Relaxed structures: I41md NbAs(103) on Pnma Sr2Ge(001)

3 cells of NbAs(103) on 2 of Sr2Ge(001), with [33-1] along [1-10]; the film is strained by +3.7% and −0.8% in the plane and −0.5% along its normal. The learned potential PET-MAD placed the film on the substrate, for up to three pairs of terminations. DFT then relaxed up to 6 Å on each side of the interface, with the rest of the substrate held and the rest of the film rigid, and the same atoms of each slab alone.

The interface (30 As, 20 Ge, 30 Nb and 40 Sr atoms), relaxed in r2SCAN+rVV10:
120
Lattice="5.1402 8.1103 0 -5.1402 8.1103 0 0 0 48" pbc="T T F"
Sr -1.284 3.68 6.551
Sr -1.284 11.79 6.551
Sr -3.863 7.034 7.192
Sr 1.278 7.034 7.192
Ge 1.282 2.035 7.348
Ge 1.282 10.145 7.348
Sr -1.289 9.222 8.949
Sr 3.851 9.222 8.949
Ge -1.293 6.03 8.988
Ge -1.293 14.14 8.988
Sr 1.282 3.962 9.799
Sr 1.282 12.072 9.799
Sr -3.855 7.96 11.238
Sr 1.285 7.959 11.238
Ge -1.285 2.056 11.94
Ge -1.285 10.166 11.94
Sr -1.285 5.287 12.162
Sr -1.285 13.398 12.162
Sr 1.285 2.823 13.667
Sr 1.285 10.933 13.667
Ge 1.285 6.054 13.889
Ge 1.285 14.164 13.889
Sr -1.285 8.261 14.591
Sr 3.855 8.261 14.591
Sr -1.285 4.206 16.023
Sr -1.285 12.316 16.023
Ge -3.855 10.109 16.725
Ge 1.285 10.109 16.725
Sr -3.855 6.878 16.947
Sr 1.285 6.878 16.947
Sr -1.285 9.343 18.452
Sr 3.855 9.343 18.452
Ge -1.285 6.111 18.674
Ge 3.855 6.111 18.674
Sr 1.285 3.904 19.376
Sr 1.285 12.015 19.376
Sr -3.855 7.96 20.807
Sr 1.285 7.959 20.807
Ge -1.285 2.056 21.51
Ge -1.285 10.166 21.51
Sr -1.285 5.287 21.731
Sr -1.285 13.398 21.731
Sr 1.285 2.823 23.237
Sr 1.285 10.933 23.237
Ge 1.285 6.054 23.458
Ge 1.285 14.164 23.458
Sr -1.285 8.242 24.087
Sr 3.857 8.226 24.282
Sr -1.282 12.366 25.331
Sr -1.282 4.061 25.557
Ge -3.876 10.005 26.184
Ge 1.311 10.006 26.185
Sr -3.728 6.925 26.765
Sr 1.165 6.926 26.765
Ge -1.281 14.083 27.878
Sr -1.282 9.254 28.002
Sr 3.86 9.343 28.29
Sr 1.717 3.847 28.564
Ge -1.279 5.454 28.618
Sr 0.863 11.957 28.565
As 2.106 7.2 30.172
As 0.48 15.312 30.173
As -1.277 7.315 30.308
As -1.277 10.827 30.703
As 0.348 2.664 30.886
As 2.238 10.774 30.885
Nb -1.277 13.543 30.934
Nb -2.913 5.429 31.028
Nb 0.358 5.429 31.028
Nb -3.051 8.905 31.476
Nb 0.497 8.905 31.475
Nb 3.863 8.786 31.568
As 2.161 4.949 32.84
As 0.426 13.06 32.84
As -1.277 4.936 32.928
As -4.682 8.462 33.446
As -1.277 8.469 33.393
As 2.128 8.462 33.446
Nb -1.277 11.121 33.385
Nb 0.443 3.02 33.45
Nb 2.144 11.13 33.45
Nb -2.989 6.532 34.078
Nb 0.434 6.531 34.078
Nb 3.863 6.544 34.074
As -1.276 2.605 35.402
As -2.989 10.715 35.402
As 0.438 10.715 35.402
As -1.279 6.115 36.004
As 2.148 6.115 36.004
Nb -4.702 8.787 36.029
Nb -1.275 8.787 36.029
Nb 2.151 8.787 36.029
As 0.434 14.225 36.004
Nb 0.435 4.178 36.641
Nb -1.278 12.288 36.641
Nb 2.149 12.288 36.641
As -2.99 8.381 37.985
As 0.436 8.381 37.985
As 3.863 8.381 37.985
As -1.28 3.716 38.526
As 2.146 3.716 38.526
As 0.433 11.826 38.526
Nb -1.277 6.448 38.647
Nb 2.15 6.448 38.647
Nb 0.437 14.558 38.647
Nb 0.435 1.775 39.348
Nb -1.279 9.885 39.348
Nb 2.148 9.885 39.348
As -2.989 5.879 40.661
As 0.438 5.879 40.661
As -1.276 13.989 40.661
Nb -1.277 4.029 40.976
Nb 2.15 4.029 40.976
Nb 0.437 12.139 40.976
Nb -4.704 7.714 41.2
Nb -1.277 7.714 41.2
Nb 2.15 7.715 41.2
As -2.991 9.665 41.49
As 0.436 9.665 41.49
As 3.863 9.665 41.49

The strained slab of I41md NbAs(103) alone (30 As and 30 Nb atoms), relaxed in r2SCAN+rVV10:
60
Lattice="5.1402 8.1103 0 -5.1402 8.1103 0 0 0 25.6" pbc="T T F"
As -1.274 7.173 7.216
As 2.153 7.173 7.216
As 0.439 15.283 7.216
As 0.439 2.744 7.717
As -1.274 10.855 7.717
As 2.152 10.855 7.717
Nb -2.988 5.419 7.991
Nb 0.439 5.419 7.991
Nb -1.274 13.529 7.991
Nb -2.988 8.911 8.359
Nb 0.439 8.911 8.359
Nb 3.866 8.911 8.359
As -1.274 4.902 9.833
As 2.153 4.902 9.833
As 0.439 13.012 9.833
Nb 0.44 2.968 10.343
As -4.701 8.436 10.313
As -1.274 8.436 10.313
As 2.153 8.436 10.313
Nb -1.274 11.078 10.343
Nb 2.153 11.078 10.343
Nb -2.988 6.501 10.982
Nb 0.439 6.501 10.982
Nb 3.865 6.501 10.982
As -1.273 2.564 12.31
As -2.986 10.674 12.31
As 0.441 10.674 12.31
As -1.276 6.074 12.912
As 2.151 6.074 12.912
Nb -4.699 8.745 12.937
Nb -1.273 8.745 12.937
Nb 2.154 8.745 12.937
As 0.437 14.184 12.912
Nb 0.438 4.136 13.549
Nb -1.275 12.247 13.549
Nb 2.151 12.247 13.549
As -2.987 8.34 14.893
As 0.439 8.34 14.893
As 3.866 8.34 14.893
As -1.278 3.675 15.434
As 2.149 3.674 15.434
As 0.436 11.785 15.434
Nb -1.274 6.407 15.555
Nb 2.153 6.407 15.555
Nb 0.44 14.517 15.555
Nb 0.438 1.734 16.256
Nb -1.276 9.844 16.256
Nb 2.151 9.844 16.256
As -2.986 5.838 17.569
As 0.441 5.838 17.569
As -1.273 13.948 17.569
Nb -1.274 3.988 17.884
Nb 2.153 3.988 17.884
Nb 0.44 12.098 17.884
Nb -4.701 7.673 18.108
Nb -1.274 7.673 18.108
Nb 2.153 7.673 18.108
As -2.988 9.624 18.398
As 0.439 9.624 18.398
As 3.866 9.624 18.398
